Relaxed structures from a DFT study of interstitial H in amorphous In-Ga oxide (In:Ga = 1:1)

They can include metastable forms and reference structures, such as a clean host or a free molecule. Learned potentials proposed many of the starting structures, and made any amorphous part.

A periodic cell (Ga36HIn36O108, charge -1), relaxed in r2SCAN:
181
Lattice="13.2648 0 0 0 13.2648 0 0 0 13.2648" pbc="T T T"
In 3.584 6.793 0.001
In 3.834 0.269 0.133
O 8.015 4.722 0.172
Ga 6.909 3.213 0.307
In 3.312 3.434 0.273
O 1.208 3.756 0.422
H 0.056 10.47 0.458
O 7.773 11.931 0.664
O 8.061 1.912 0.833
Ga 7.004 6.152 0.765
In 7.521 9.657 0.792
In 12.699 2.529 0.939
O 8.078 7.635 0.928
O 11.837 8.174 0.878
O 9.569 9.828 1.009
O 5.297 3.239 1.114
O 2.881 1.593 1.436
O 10.59 2.768 1.432
O 3.338 5.242 1.416
In 0.577 8.582 1.444
In 4.262 10.033 1.407
Ga 10.193 11.567 1.354
O 4.591 12.075 1.381
In 0.664 11.962 1.465
O 4.379 7.982 1.553
O 10.257 5.515 1.685
O 2.147 10.035 1.745
O 13.118 0.67 1.894
In 10.061 7.737 1.943
Ga 6.369 12.183 1.865
O 9.835 13.207 2.115
In 1.436 4.867 2.429
O 11.827 11.497 2.414
O 6.461 5.718 2.496
O 0.752 6.801 2.487
O 6.617 10.457 2.545
O 13.039 3.634 2.712
O 6.467 0.465 2.792
In 8.361 1.265 2.806
Ga 10.291 3.984 2.815
In 4.862 4.237 2.909
Ga 2.458 1.761 3.189
In 11.554 0.276 3.263
O 2.863 3.539 3.424
O 10.531 9.337 3.381
O 1.524 12.125 3.427
In 4.268 7.611 3.586
O 0.2 9.286 3.635
O 4.241 9.858 3.674
O 8.928 3.031 3.773
O 9.005 7.323 3.817
Ga 7.269 6.617 3.888
In 2.179 10.155 3.908
Ga 12.003 10.367 3.925
O 5.898 2.95 4.328
O 3.505 0.861 4.405
O 11.01 4.53 4.423
O 4.302 5.645 4.353
O 6.177 7.967 4.409
In 0.383 7.212 4.507
In 5.521 0.869 4.617
O 1.014 1.641 4.564
O 11.342 1.819 4.622
O 2.449 7.943 4.629
In 6.116 10.135 4.617
O 8.828 0.509 4.821
In 12.823 3.412 4.763
O 1.127 5.207 4.766
Ga 0.753 13.032 4.807
Ga 9.632 9.039 4.904
O 12.377 12.156 4.882
O 7.751 5.401 5.194
In 9.91 6.013 5.336
O 11.773 7.08 5.324
O 6.14 12.236 5.257
Ga 9.604 2.13 5.392
Ga 2.873 5.175 5.419
O 8.218 10.167 5.42
Ga 6.87 3.855 5.593
O 11.365 9.873 5.738
O 2.206 10.123 6
In 8.089 12.262 6.056
In 2.611 1.612 6.204
O 1.648 13.027 6.42
O 7.906 2.6 6.459
O 9.536 7.967 6.46
Ga 2.567 8.304 6.519
O 2.669 3.7 6.557
O 3.377 6.52 6.736
O 5.901 9.434 6.735
O 4.633 1.521 6.849
O 12.845 3.867 6.914
O 0.821 7.769 6.933
In 11.694 11.493 6.947
O 5.676 4.368 7.007
In 11.671 8.13 7.098
O 10.303 2.361 7.237
Ga 2.136 11.445 7.21
O 9.901 5.198 7.259
In 7.806 8.818 7.3
O 9.757 12.339 7.308
O 12.117 0.194 7.366
In 5.233 6.355 7.569
Ga 11.166 3.942 7.749
O 3.891 11.703 7.706
Ga 1.223 3.767 7.777
O 7.2 6.855 7.863
O 6.973 12.271 7.941
Ga 4.948 3.009 7.975
Ga 4.832 10.147 7.986
O 3.481 8.862 8.092
O 0.528 11.306 8.138
Ga 10.494 0.709 8.19
O 1.492 1.984 8.223
In 5.222 13.259 8.202
Ga 8.067 2.41 8.319
Ga 8.586 5.751 8.505
Ga 0.844 6.826 8.528
O 12.29 6.798 8.584
O 11.507 9.741 8.551
O 1.727 5.225 8.841
O 8.408 10.083 8.772
In 0.189 0.245 8.86
O 6.302 2.071 8.887
O 8.808 0.866 9.023
O 8.35 4.022 9.247
Ga 8.336 12.133 9.211
O 3.833 3.439 9.405
O 9.575 7.038 9.414
O 11.383 4.203 9.54
O 4.785 6.117 9.624
Ga 9.994 9.934 9.664
O 4.185 0.631 9.811
O 11.597 1.06 9.779
In 0.038 10.045 9.774
O 5.087 10.157 9.822
O 1.42 8.004 9.851
O 10.04 11.77 9.947
Ga 3.279 5.117 10.011
In 3.282 9.053 10.22
O 1.576 0.143 10.304
In 2.463 1.966 10.25
In 11.366 6.175 10.321
O 7.532 5.95 10.822
O 1.902 10.462 10.779
In 5.5 1.733 10.926
O 0.7 3.044 10.879
O 7.343 11.71 10.867
O 12.817 11.827 10.863
In 11.789 2.8 11.001
O 7.048 8.366 11.038
Ga 5.82 6.882 11.131
Ga 8.739 7.444 11.078
Ga 6.37 10.112 11.139
Ga 8.099 4.226 11.165
O 0.024 5.998 11.209
O 12.514 8.777 11.264
O 9.713 9.081 11.267
In 11.023 12.914 11.412
O 4.202 7.851 11.543
Ga 1.31 12.051 11.486
Ga 0.667 7.654 11.57
O 6.703 3.16 11.711
O 2.713 5.038 11.761
O 9.66 3.448 11.94
O 9.103 0.5 12.039
Ga 0.747 4.508 12.034
O 10.098 6.343 12.003
O 3.635 2.014 12.054
Ga 7.542 12.859 12.358
O 5.863 0.389 12.491
O 11.546 1.41 12.611
O 12.072 4.168 12.708
In 11.179 9.523 12.716
O 5.606 6.112 12.836
O 5.82 10.05 12.926
O 11.025 11.578 12.985
O 1.661 7.748 13.053
O 1.977 12.518 13.101
Ga 9.707 1.888 13.168
Ga 10.31 4.882 13.181

A periodic cell (Ga36HIn36O108, charge -1), relaxed in HSE06:
181
Lattice="13.2648 0 0 0 13.2648 0 0 0 13.2648" pbc="T T T"
In 3.579 6.809 0.012
In 3.833 0.268 0.13
O 7.998 4.731 0.194
Ga 6.909 3.224 0.318
In 3.297 3.421 0.292
O 1.196 3.745 0.407
H 0.074 10.522 0.471
O 7.749 11.932 0.667
O 8.067 1.928 0.844
Ga 7.004 6.164 0.785
In 7.519 9.663 0.826
In 12.694 2.532 0.936
O 11.83 8.206 0.891
O 8.074 7.649 0.974
O 9.561 9.839 1.011
O 5.293 3.261 1.117
O 2.893 1.58 1.441
O 10.597 2.783 1.415
O 3.314 5.241 1.385
In 4.255 10.028 1.434
Ga 10.221 11.561 1.354
O 4.59 12.061 1.359
In 0.579 8.571 1.45
In 0.675 11.974 1.463
O 4.354 7.986 1.576
O 10.256 5.52 1.668
O 2.151 10.002 1.762
O 13.095 0.661 1.871
Ga 6.355 12.181 1.866
In 10.06 7.739 1.951
O 9.838 13.186 2.134
In 1.438 4.874 2.422
O 11.822 11.491 2.428
O 6.459 5.727 2.514
O 0.73 6.793 2.49
O 6.605 10.465 2.559
O 13.076 3.613 2.708
O 6.474 0.458 2.793
In 8.368 1.244 2.8
Ga 10.269 3.986 2.797
In 4.869 4.241 2.913
Ga 2.473 1.775 3.193
In 11.564 0.266 3.257
O 2.874 3.549 3.385
O 10.533 9.319 3.391
O 1.53 12.109 3.414
In 4.272 7.618 3.603
O 0.203 9.278 3.645
O 4.239 9.859 3.692
O 8.937 3.007 3.759
O 9.011 7.313 3.831
Ga 7.271 6.619 3.906
In 2.175 10.142 3.914
Ga 12.006 10.355 3.923
O 5.897 2.947 4.34
O 4.285 5.648 4.332
O 3.522 0.889 4.412
O 11.015 4.539 4.387
O 6.177 7.973 4.413
O 1.028 1.632 4.549
In 0.387 7.204 4.506
In 5.53 0.865 4.605
O 11.34 1.811 4.6
O 2.449 7.938 4.637
In 6.114 10.141 4.629
In 12.812 3.401 4.741
O 8.803 0.508 4.826
O 1.137 5.215 4.755
Ga 0.775 13.028 4.791
Ga 9.631 9.043 4.912
O 12.396 12.163 4.875
O 7.76 5.389 5.192
In 9.934 6.014 5.325
O 11.79 7.082 5.345
O 6.152 12.243 5.255
Ga 9.603 2.111 5.382
Ga 2.874 5.187 5.42
O 8.218 10.169 5.42
Ga 6.873 3.849 5.6
O 11.37 9.884 5.738
O 2.225 10.118 6.002
In 8.089 12.259 6.067
In 2.613 1.608 6.209
O 1.681 13.016 6.39
O 7.918 2.61 6.47
O 2.654 3.695 6.534
O 9.543 7.975 6.464
Ga 2.568 8.299 6.527
O 3.41 6.524 6.725
O 5.92 9.464 6.751
O 4.62 1.512 6.875
O 12.846 3.857 6.886
O 0.831 7.763 6.948
In 11.7 11.506 6.928
O 5.675 4.351 7.016
In 11.676 8.142 7.1
O 10.323 2.339 7.21
O 9.914 5.181 7.233
Ga 2.144 11.444 7.206
In 7.807 8.813 7.3
O 9.773 12.347 7.285
O 12.132 0.174 7.402
In 5.238 6.32 7.596
Ga 11.172 3.918 7.726
O 3.893 11.692 7.727
Ga 1.22 3.761 7.759
O 7.2 6.845 7.842
O 6.977 12.307 7.949
Ga 4.949 2.994 7.989
Ga 4.827 10.133 8.001
O 3.481 8.854 8.103
O 0.546 11.309 8.14
Ga 10.495 0.703 8.185
O 1.484 1.983 8.219
In 5.208 13.251 8.211
Ga 8.054 2.405 8.326
Ga 8.592 5.734 8.461
Ga 0.835 6.834 8.544
O 11.52 9.756 8.549
O 12.283 6.832 8.602
O 8.421 10.088 8.749
O 1.715 5.227 8.821
In 0.175 0.23 8.907
O 6.301 2.08 8.908
O 8.812 0.869 9.014
O 8.344 4.027 9.238
Ga 8.321 12.138 9.227
O 3.815 3.447 9.392
O 9.566 6.993 9.401
O 11.39 4.179 9.517
O 4.776 6.113 9.634
Ga 9.999 9.949 9.648
O 4.196 0.658 9.81
O 11.586 1.062 9.786
In 0.037 10.076 9.781
O 5.078 10.145 9.837
O 1.419 8.001 9.868
Ga 3.261 5.12 10.003
O 10.025 11.778 9.954
In 2.464 1.978 10.244
In 3.271 9.053 10.226
O 1.601 0.154 10.302
In 11.352 6.134 10.299
O 7.515 5.948 10.846
O 1.903 10.473 10.769
O 12.833 11.881 10.837
In 5.493 1.743 10.942
O 0.698 3.044 10.87
O 7.334 11.7 10.875
In 11.802 2.795 10.995
Ga 8.734 7.43 11.047
O 7.048 8.362 11.024
Ga 5.812 6.888 11.147
Ga 8.087 4.229 11.156
O 13.261 6.008 11.219
O 9.734 9.055 11.229
Ga 6.361 10.1 11.155
O 12.55 8.845 11.297
In 11.01 12.918 11.419
O 4.184 7.846 11.541
Ga 1.329 12.063 11.481
Ga 0.652 7.659 11.575
O 6.706 3.155 11.721
O 2.688 5.041 11.741
O 9.642 3.464 11.941
Ga 0.75 4.511 12.02
O 10.101 6.336 11.979
O 9.093 0.495 12.052
O 3.63 2.024 12.059
Ga 7.531 12.853 12.363
O 5.852 0.386 12.482
O 11.531 1.419 12.598
O 12.066 4.16 12.688
In 11.151 9.509 12.708
O 5.605 6.155 12.86
O 5.834 10.022 12.943
O 11.021 11.561 12.969
O 1.645 7.738 13.059
O 1.991 12.519 13.096
Ga 9.697 1.906 13.153
Ga 10.318 4.888 13.166
